Relaxed structures from a DFT study of the Ga vacancy at the threading screw (c-type) dislocation in GaN (P63mc)

They can include metastable forms and reference structures, such as a clean host or a free molecule. Learned potentials proposed many of the starting structures, and made any amorphous part.

The defect in the dipole's cell (Ga335N336, charge +1), relaxed in r2SCAN:
671
Lattice="17.5781 -19.2567 2.5678 20.6375 19.2567 -2.5087 0 0 10.3674" pbc="T T T"
N 15.371 13.302 -1.381
N 16.964 10.535 -1.334
N 23.313 10.551 -1.306
N 24.883 13.33 -1.293
N 20.136 10.549 -1.241
N 18.529 13.318 -1.178
N 21.707 13.324 -1.157
N 23.269 16.097 -0.987
Ga 13.757 8.689 -0.914
Ga 26.527 8.727 -0.897
N 20.087 16.09 -0.935
Ga 15.345 11.452 -0.795
Ga 15.358 5.943 -0.661
Ga 24.966 5.948 -0.691
Ga 16.949 8.7 -0.683
Ga 23.344 8.713 -0.674
Ga 24.92 11.478 -0.736
Ga 20.145 8.712 -0.6
Ga 18.532 11.461 -0.614
Ga 21.729 11.467 -0.597
Ga 16.919 14.213 -0.558
Ga 18.561 5.957 -0.514
Ga 21.762 5.964 -0.52
Ga 20.112 14.215 -0.452
Ga 23.307 14.224 -0.508
Ga 23.39 3.219 -0.358
Ga 16.976 3.208 -0.333
Ga 20.181 3.216 -0.286
N 4.232 3.234 -0.246
Ga 18.491 16.962 -0.223
Ga 21.681 16.967 -0.218
Ga 12.202 0.462 0.015
Ga 15.402 0.467 -0.013
Ga 18.603 0.468 -0.002
Ga 21.811 0.476 0.006
Ga 25.049 0.504 -0.002
N 32.78 3.229 0.023
N 7.488 3.223 0.06
N 9.258 0.386 0.233
Ga 2.613 2.285 0.238
Ga 23.418 -2.272 0.383
Ga 5.816 2.283 0.356
Ga 34.421 2.268 0.409
N 28.317 -3.198 0.513
Ga 13.83 -2.278 0.477
N 9.052 5.941 0.503
N 31.23 5.988 0.469
Ga 26.637 -2.291 0.631
N 29.565 3.266 0.623
Ga 31.222 2.287 0.695
N 10.622 8.693 0.698
N 29.654 8.744 0.726
Ga 24.992 -5.034 0.789
N 8.941 -3.138 0.772
N 10.741 3.207 0.806
N 7.421 -5.919 0.914
Ga 12.242 -5.014 0.903
Ga 10.63 -2.238 0.933
Ga 9.049 2.381 0.87
Ga 7.391 5.024 0.874
Ga 32.865 5.035 0.855
N 28.063 5.984 0.913
N 12.228 5.936 0.971
N 13.799 8.689 1.042
Ga 10.648 -7.76 1.135
Ga 26.571 -7.799 1.086
N 31.376 -3.165 1.148
N 26.484 8.739 1.058
Ga 28.167 -5.028 1.203
Ga 8.987 7.768 1.151
N 15.39 11.438 1.161
N 24.893 11.5 1.219
N 5.798 -3.159 1.314
N 26.545 3.143 1.306
Ga 29.711 5.062 1.304
N 15.385 5.915 1.297
N 24.929 5.94 1.263
N 16.972 8.684 1.272
N 23.324 8.714 1.281
N 18.55 11.467 1.341
Ga 9.056 -4.977 1.357
N 13.813 3.133 1.434
Ga 10.586 5.017 1.389
N 18.571 5.928 1.442
N 21.754 5.938 1.435
N 20.148 8.703 1.355
N 21.723 11.48 1.357
N 16.961 14.233 1.399
N 23.294 14.256 1.447
Ga 7.472 -7.763 1.491
Ga 29.744 -7.806 1.455
N 34.489 -3.162 1.544
Ga 12.168 7.777 1.538
Ga 28.114 7.82 1.534
N 20.123 14.241 1.503
Ga 29.767 -2.236 1.568
N 28.426 0.324 1.593
N 16.994 3.16 1.625
N 23.377 3.167 1.6
Ga 31.325 -5.034 1.683
N 7.152 -0.366 1.663
N 20.185 3.171 1.67
Ga 13.76 10.525 1.653
Ga 26.518 10.575 1.709
N 18.519 17 1.732
N 21.688 17.005 1.738
Ga 5.864 -5.026 1.781
N 4.143 -0.387 1.809
Ga 28.18 2.27 1.777
Ga 26.556 5.039 1.785
Ga 15.355 7.776 1.84
Ga 24.941 7.803 1.835
Ga 7.383 -2.249 1.886
N 0.991 -0.405 1.863
N 32.834 -0.366 1.912
N 36.023 -0.404 1.94
N 15.429 0.393 1.943
N 25.028 0.397 1.939
Ga 13.761 5.022 1.865
Ga 16.951 10.523 1.897
Ga 23.332 10.558 1.922
Ga 15.363 13.249 1.854
Ga 24.917 13.324 1.934
N 12.257 0.289 1.971
N 18.614 0.415 1.954
N 21.813 0.417 1.961
Ga 12.237 2.218 2.049
Ga 18.553 7.787 1.995
Ga 21.748 7.8 1.994
Ga 20.138 10.546 1.989
N 29.637 -0.326 2.097
Ga 16.964 5.037 2.092
Ga 23.361 5.052 2.069
Ga 18.53 13.291 2.051
Ga 21.721 13.304 2.072
Ga 4.23 -2.277 2.188
Ga 32.883 -2.291 2.181
N 2.603 2.35 2.194
Ga 20.164 5.047 2.154
Ga 23.302 16.062 2.24
N 15.364 -16.034 2.322
N 18.585 -16.029 2.259
N 17.028 -2.335 2.273
N 20.224 -2.328 2.257
N 23.431 -2.33 2.339
Ga 8.799 0.343 2.309
Ga 15.395 2.287 2.311
Ga 24.982 2.309 2.264
N 5.795 2.379 2.305
Ga 20.104 16.046 2.293
N 13.842 -2.358 2.429
Ga 18.584 2.298 2.389
Ga 21.78 2.304 2.383
N 34.419 2.341 2.37
N 16.989 -13.292 2.507
N 20.202 -13.29 2.514
N 18.619 -5.07 2.481
N 21.818 -5.067 2.532
N 18.605 -10.551 2.606
N 17.012 -7.811 2.627
N 20.214 -7.81 2.615
N 15.423 -5.075 2.58
N 26.663 -2.371 2.601
Ga 2.578 0.461 2.594
Ga 5.702 0.473 2.586
N 13.782 -13.285 2.655
N 23.42 -13.297 2.693
N 21.813 -10.553 2.685
N 15.4 -10.549 2.682
N 25.014 -5.063 2.743
Ga 13.853 -0.457 2.748
Ga 17.02 -0.452 2.693
Ga 26.582 -0.475 2.706
Ga 20.203 -0.448 2.693
Ga 23.391 -0.444 2.719
Ga 34.45 0.442 2.721
Ga 31.361 0.546 2.737
Ga 37.624 0.452 2.679
N 31.212 2.421 2.677
Ga 16.988 -16.976 2.814
N 13.813 -7.807 2.791
N 23.415 -7.809 2.756
N 8.962 2.27 2.827
N 7.42 5.056 2.828
N 32.842 5.083 2.811
N 25.016 -10.561 2.918
N 12.201 -10.525 2.905
N 12.231 -5.084 2.855
N 10.676 -2.418 2.893
N 26.602 -7.814 3.041
Ga 18.622 -3.202 2.973
Ga 21.808 -3.197 3.01
Ga 4.192 3.209 2.98
Ga 15.405 -14.227 3.131
Ga 18.596 -14.225 3.064
Ga 21.785 -14.226 3.15
N 10.607 -7.761 3.092
Ga 15.448 -3.206 3.062
Ga 10.716 -0.531 3.102
N 9.033 7.761 3.11
Ga 17.011 -11.472 3.238
Ga 20.197 -11.471 3.241
Ga 17.029 -5.959 3.2
Ga 20.209 -5.956 3.179
N 28.201 -5.089 3.159
Ga 25.001 -3.189 3.189
Ga 32.87 3.212 3.25
Ga 15.429 -8.715 3.338
Ga 18.612 -8.715 3.255
Ga 21.795 -8.716 3.323
Ga 23.39 -5.956 3.31
N 9.003 -4.985 3.318
Ga 7.373 3.175 3.272
N 29.643 5.051 3.261
Ga 13.825 -11.462 3.386
Ga 23.382 -11.477 3.404
N 29.787 -7.812 3.412
N 7.427 -7.746 3.449
Ga 13.853 -5.965 3.379
Ga 12.301 -3.233 3.359
N 10.631 4.968 3.352
Ga 24.974 -8.726 3.541
N 29.92 -2.531 3.519
N 12.208 7.748 3.496
N 28.07 7.805 3.491
Ga 12.238 -8.69 3.565
Ga 26.557 -5.975 3.614
N 31.412 -5.095 3.641
N 13.788 10.527 3.609
Ga 10.652 -11.444 3.674
Ga 10.651 -5.923 3.72
N 5.832 -4.975 3.74
Ga 28.188 -3.277 3.732
N 27.992 2.264 3.741
N 26.481 5.032 3.747
Ga 8.98 5.918 3.727
Ga 31.297 5.97 3.693
N 26.482 10.57 3.665
N 7.417 -2.169 3.845
N 13.805 4.984 3.823
N 15.382 7.762 3.796
N 24.903 7.796 3.792
N 15.36 13.306 3.81
Ga 9.06 -8.68 3.894
Ga 28.152 -8.729 3.875
Ga 29.684 3.229 3.856
N 18.559 7.779 3.949
N 21.732 7.791 3.949
Ga 10.574 8.69 3.926
N 16.96 10.538 3.852
N 20.132 10.554 3.943
N 23.308 10.561 3.878
N 24.881 13.334 3.891
Ga 29.752 -5.987 4.046
Ga 9.071 -3.158 3.976
N 12.249 2.178 3.994
Ga 10.568 3.134 3.998
N 16.98 5.01 4.047
N 23.325 5.031 4.025
Ga 29.703 8.735 3.954
N 18.524 13.322 4.007
N 21.703 13.328 4.028
Ga 7.469 -5.921 4.141
N 32.955 -2.255 4.135
N 4.235 -2.231 4.145
Ga 29.735 -0.757 4.101
N 20.156 5.024 4.108
Ga 28.118 5.984 4.139
N 24.906 2.275 4.22
Ga 12.16 5.925 4.198
N 23.267 16.099 4.198
N 15.397 2.247 4.266
N 18.579 2.264 4.344
N 21.753 2.272 4.339
Ga 13.753 8.694 4.269
Ga 26.522 8.736 4.287
N 20.082 16.093 4.251
Ga 31.393 -3.333 4.435
Ga 15.34 11.454 4.395
Ga 24.918 11.482 4.448
Ga 5.881 -3.17 4.538
N 2.618 0.499 4.548
N 5.832 0.533 4.519
Ga 26.531 3.26 4.54
Ga 15.354 5.946 4.523
Ga 24.939 5.984 4.493
Ga 16.945 8.703 4.502
Ga 23.335 8.726 4.511
N 16.992 -0.488 4.649
N 20.178 -0.482 4.648
N 37.633 0.489 4.636
Ga 20.14 8.718 4.584
Ga 18.528 11.465 4.572
Ga 21.725 11.473 4.588
Ga 16.912 14.219 4.629
N 13.784 -0.504 4.704
N 23.337 -0.48 4.675
N 26.422 -0.475 4.689
N 31.234 0.397 4.718
N 34.435 0.474 4.682
Ga 27.995 0.558 4.712
Ga 13.752 3.197 4.655
Ga 18.553 5.962 4.67
Ga 21.748 5.975 4.663
Ga 20.108 14.219 4.734
Ga 23.305 14.227 4.677
N 16.984 -16.918 4.771
Ga 34.499 -3.222 4.769
Ga 23.347 3.241 4.826
N 18.608 -3.225 4.928
Ga 7.495 -0.401 4.902
N 4.237 3.236 4.938
Ga 16.967 3.211 4.851
Ga 20.162 3.224 4.897
N 18.594 -14.177 5.019
N 15.398 -3.226 5.019
N 21.811 -3.225 4.966
Ga 4.237 -0.447 5.042
Ga 18.482 16.964 4.967
Ga 21.676 16.969 4.968
N 15.394 -14.181 5.087
N 21.795 -14.17 5.104
N 20.215 -5.966 5.134
N 25.018 -3.218 5.145
Ga 1.027 -0.459 5.092
N 10.462 -0.402 5.085
N 17.001 -11.443 5.191
N 20.205 -11.442 5.194
N 18.609 -8.704 5.208
N 17.008 -5.964 5.154
Ga 32.84 -0.504 5.162
Ga 36.047 -0.474 5.175
Ga 12.199 0.462 5.199
Ga 15.393 0.468 5.17
Ga 18.581 0.471 5.181
Ga 21.752 0.483 5.186
Ga 24.895 0.513 5.153
N 7.49 3.224 5.244
N 32.805 3.206 5.207
N 13.801 -11.438 5.341
N 15.404 -8.701 5.293
N 21.814 -8.709 5.277
N 13.797 -5.954 5.335
N 23.42 -5.969 5.267
N 12.167 -3.198 5.323
N 23.409 -11.454 5.358
N 9.258 0.387 5.417
Ga 2.62 2.286 5.422
Ga 15.402 -16.058 5.545
Ga 18.587 -16.052 5.486
N 12.198 -8.689 5.521
N 25.016 -8.724 5.498
Ga 17.012 -2.282 5.502
Ga 20.199 -2.28 5.484
Ga 5.82 2.284 5.54
N 10.608 -11.444 5.629
N 26.617 -5.965 5.573
Ga 23.381 -2.273 5.561
Ga 34.453 2.26 5.594
N 31.251 5.993 5.648
Ga 17.005 -13.302 5.735
Ga 20.188 -13.3 5.742
N 10.587 -5.924 5.68
Ga 18.612 -5.035 5.711
N 28.225 -3.174 5.685
Ga 13.827 -2.279 5.661
N 9.054 5.944 5.687
Ga 18.605 -10.546 5.836
N 28.197 -8.734 5.833
Ga 20.203 -7.792 5.845
Ga 15.427 -5.033 5.81
Ga 21.797 -5.036 5.76
Ga 26.552 -2.238 5.795
N 29.652 3.253 5.797
Ga 13.83 -13.293 5.884
Ga 23.373 -13.309 5.919
Ga 21.791 -10.55 5.914
Ga 15.423 -10.542 5.912
N 9.016 -8.687 5.85
Ga 17.018 -7.789 5.858
Ga 31.285 2.216 5.896
N 10.623 8.701 5.882
N 29.658 8.741 5.911
Ga 13.833 -7.781 6.021
Ga 23.389 -7.797 5.985
N 29.779 -5.954 6.003
Ga 24.977 -5.032 5.963
N 8.94 -3.138 5.956
N 10.742 3.209 5.99
Ga 32.874 5.022 6.037
Ga 24.978 -10.564 6.146
Ga 12.241 -10.529 6.132
N 7.42 -5.916 6.098
Ga 12.241 -5.014 6.087
Ga 10.629 -2.238 6.117
Ga 9.05 2.383 6.055
Ga 7.393 5.026 6.058
N 28.08 5.97 6.095
N 12.229 5.941 6.155
N 13.796 8.701 6.226
N 26.489 8.733 6.242
Ga 10.648 -7.758 6.319
Ga 26.566 -7.795 6.27
Ga 8.988 7.771 6.335
N 15.374 11.475 6.349
Ga 28.138 -5.01 6.39
N 31.361 -3.171 6.365
N 24.893 11.499 6.404
Ga 9.055 -4.975 6.541
N 5.797 -3.157 6.498
N 26.57 3.14 6.504
Ga 29.745 5.064 6.473
N 15.384 5.92 6.48
N 24.935 5.937 6.452
N 16.967 8.698 6.457
N 20.146 8.708 6.539
N 23.325 8.714 6.467
N 18.543 11.478 6.526
N 21.72 11.483 6.542
Ga 29.735 -7.796 6.637
N 28.64 0.505 6.592
N 13.812 3.135 6.617
Ga 10.588 5.019 6.574
N 18.569 5.933 6.626
N 21.755 5.939 6.62
N 16.941 14.259 6.582
N 23.29 14.257 6.632
Ga 7.471 -7.76 6.675
N 34.479 -3.154 6.729
Ga 12.169 7.782 6.722
Ga 28.12 7.813 6.716
N 20.113 14.247 6.688
Ga 29.718 -2.254 6.751
N 7.152 -0.365 6.848
N 16.992 3.164 6.809
N 23.38 3.167 6.786
Ga 13.754 10.541 6.837
Ga 31.309 -5.041 6.894
N 20.183 3.175 6.855
Ga 26.518 10.572 6.892
N 18.488 17.007 6.92
N 21.676 17.006 6.923
Ga 5.863 -5.024 6.965
N 0.985 -0.404 7.049
N 4.142 -0.387 6.994
N 29.638 -0.193 6.954
Ga 28.265 2.376 6.967
Ga 13.761 5.025 7.049
Ga 26.566 5.045 6.981
Ga 15.352 7.783 7.023
Ga 24.943 7.803 7.022
Ga 15.327 13.303 7.035
Ga 7.382 -2.248 7.071
N 32.762 -0.354 7.141
N 36.004 -0.401 7.135
N 15.425 0.395 7.127
N 18.605 0.418 7.139
N 21.789 0.424 7.146
N 24.986 0.401 7.129
Ga 16.939 10.542 7.08
Ga 23.33 10.559 7.107
Ga 24.914 13.324 7.118
N 12.255 0.29 7.155
Ga 12.237 2.219 7.234
Ga 18.549 7.794 7.179
Ga 21.747 7.802 7.179
Ga 20.132 10.552 7.172
Ga 18.513 13.305 7.234
Ga 16.963 5.041 7.276
Ga 20.162 5.05 7.339
Ga 23.363 5.052 7.256
Ga 21.714 13.308 7.255
N 18.594 -16.027 7.442
Ga 4.228 -2.276 7.373
N 20.213 -2.326 7.441
Ga 32.87 -2.277 7.379
Ga 24.992 2.313 7.45
N 2.604 2.351 7.378
Ga 23.294 16.064 7.423
N 15.382 -16.032 7.502
N 17.023 -2.334 7.457
N 23.405 -2.328 7.523
Ga 8.798 0.344 7.494
Ga 15.394 2.288 7.495
N 5.796 2.38 7.49
Ga 20.084 16.054 7.476
N 13.839 -2.358 7.613
Ga 18.584 2.3 7.574
Ga 21.781 2.31 7.571
N 34.428 2.337 7.55
N 16.994 -13.291 7.69
N 20.205 -13.289 7.697
N 18.616 -5.071 7.665
N 21.813 -5.068 7.716
N 13.788 -13.289 7.84
N 18.605 -10.551 7.79
N 17.011 -7.811 7.811
N 20.213 -7.81 7.799
N 15.421 -5.075 7.764
N 26.594 -2.348 7.762
Ga 2.574 0.461 7.779
Ga 5.701 0.473 7.77
N 23.422 -13.295 7.877
N 21.813 -10.553 7.869
N 15.401 -10.55 7.867
N 23.413 -7.811 7.94
N 25.004 -5.071 7.921
Ga 13.851 -0.456 7.932
Ga 17.015 -0.451 7.878
Ga 20.19 -0.447 7.882
Ga 23.347 -0.443 7.913
Ga 34.398 0.439 7.911
Ga 37.61 0.453 7.866
N 31.235 2.335 7.865
Ga 17.001 -16.976 7.998
N 13.814 -7.807 7.974
N 12.23 -5.084 8.039
N 8.964 2.271 8.012
N 7.421 5.057 8.011
N 32.84 5.063 7.992
N 25.018 -10.556 8.102
N 12.205 -10.523 8.088
N 10.675 -2.418 8.077
Ga 26.323 -0.548 8.105
Ga 31.177 0.434 8.113
Ga 18.6 -14.224 8.249
N 26.604 -7.798 8.227
Ga 15.445 -3.206 8.246
Ga 18.617 -3.202 8.158
Ga 21.794 -3.2 8.196
Ga 4.192 3.209 8.164
Ga 15.413 -14.228 8.317
Ga 21.788 -14.225 8.334
N 10.607 -7.762 8.276
N 28.187 -5.028 8.348
Ga 10.715 -0.531 8.287
N 9.034 7.761 8.293
Ga 17.012 -11.472 8.422
Ga 20.198 -11.471 8.425
Ga 18.611 -8.715 8.439
Ga 17.027 -5.96 8.384
Ga 20.206 -5.958 8.364
Ga 24.965 -3.215 8.37
Ga 32.866 3.182 8.423
N 29.655 5.032 8.433
Ga 15.429 -8.716 8.523
Ga 21.794 -8.717 8.507
Ga 23.383 -5.961 8.495
N 9.002 -4.985 8.502
Ga 12.3 -3.234 8.543
Ga 7.373 3.175 8.456
N 10.633 4.968 8.535
Ga 13.827 -11.465 8.57
Ga 23.384 -11.475 8.588
N 29.782 -7.786 8.594
N 7.427 -7.748 8.633
Ga 13.853 -5.965 8.563
Ga 12.24 -8.69 8.749
Ga 24.977 -8.72 8.724
N 29.784 -2.209 8.658
N 12.211 7.746 8.68
N 28.074 7.789 8.673
Ga 26.562 -5.955 8.8
N 31.363 -5.002 8.841
N 13.795 10.52 8.792
N 26.485 10.562 8.848
Ga 10.66 -11.442 8.858
Ga 10.65 -5.923 8.904
N 5.831 -4.976 8.924
Ga 28.216 -3.183 8.905
N 28.132 2.09 8.911
N 26.521 4.966 8.938
Ga 8.981 5.917 8.91
Ga 31.303 5.962 8.879
N 7.414 -2.169 9.03
Ga 29.733 3.214 9.034
N 13.809 4.983 9.007
N 15.386 7.759 8.979
N 24.916 7.771 8.978
Ga 9.06 -8.682 9.077
Ga 28.153 -8.719 9.058
N 18.563 7.775 9.132
N 21.739 7.782 9.133
Ga 10.576 8.687 9.109
Ga 29.703 8.729 9.137
Ga 29.735 -5.956 9.23
Ga 9.069 -3.158 9.16
N 12.252 2.178 9.179
Ga 10.57 3.133 9.182
N 16.986 5.007 9.231
N 23.343 5.012 9.209
Ga 7.468 -5.921 9.325
N 4.23 -2.231 9.329
N 32.898 -2.205 9.327
N 20.166 5.018 9.293
Ga 28.13 5.967 9.327
N 15.403 2.247 9.45
N 24.962 2.244 9.398
Ga 12.162 5.924 9.381
N 18.593 2.262 9.528
N 21.783 2.265 9.524
Ga 31.238 -3.162 9.552
Ga 5.877 -3.17 9.722
N 2.606 0.498 9.733
N 5.827 0.532 9.704
Ga 26.628 3.157 9.716
N 17.006 -0.486 9.834
N 20.217 -0.479 9.837
N 37.601 0.488 9.823
Ga 13.757 3.196 9.84
N 13.789 -0.503 9.889
N 23.444 -0.473 9.866
N 26.731 -0.451 9.939
N 34.345 0.487 9.868
N 16.986 -16.918 9.955
Ga 34.447 -3.194 9.954
Ga 28.594 0.405 9.992
N 30.919 0.498 10.041
N 18.619 -3.222 10.113
Ga 7.493 -0.401 10.085
N 18.595 -14.178 10.203
N 15.403 -3.225 10.203
N 21.836 -3.217 10.153
Ga 4.23 -0.447 10.225
N 15.395 -14.185 10.272
N 21.795 -14.17 10.288
N 17.011 -5.963 10.338
N 20.221 -5.962 10.318
N 25.063 -3.214 10.332
Ga 1.008 -0.457 10.273
Ga 32.681 -0.453 10.328
Ga 35.991 -0.462 10.348
N 10.463 -0.402 10.269
N 17.002 -11.443 10.375
N 20.206 -11.441 10.378
N 18.611 -8.703 10.392
N 23.41 -11.453 10.542
N 13.8 -11.444 10.525
N 15.404 -8.702 10.477
N 21.817 -8.707 10.461
N 13.798 -5.954 10.519
N 23.431 -5.964 10.452
N 12.169 -3.197 10.507
Ga 15.401 -16.063 10.73
Ga 18.587 -16.053 10.67
N 12.199 -8.691 10.705
N 25.019 -8.723 10.681
Ga 17.02 -2.281 10.686
Ga 20.215 -2.28 10.669
N 10.611 -11.452 10.814
N 26.632 -5.965 10.758
Ga 17.005 -13.303 10.919
Ga 20.188 -13.3 10.926
N 10.587 -5.925 10.864
Ga 18.617 -5.034 10.895
Ga 21.806 -5.033 10.945
Ga 18.605 -10.546 11.02
N 9.017 -8.692 11.034
N 28.202 -8.736 11.016
Ga 17.019 -7.789 11.041
Ga 20.206 -7.79 11.029
Ga 15.43 -5.032 10.994
Ga 13.826 -13.303 11.065
Ga 23.374 -13.308 11.103
Ga 15.421 -10.545 11.096
Ga 21.792 -10.549 11.098
Ga 13.834 -7.782 11.205
Ga 23.393 -7.795 11.169
N 29.799 -5.972 11.186
Ga 24.98 -10.564 11.329
Ga 12.241 -10.532 11.317
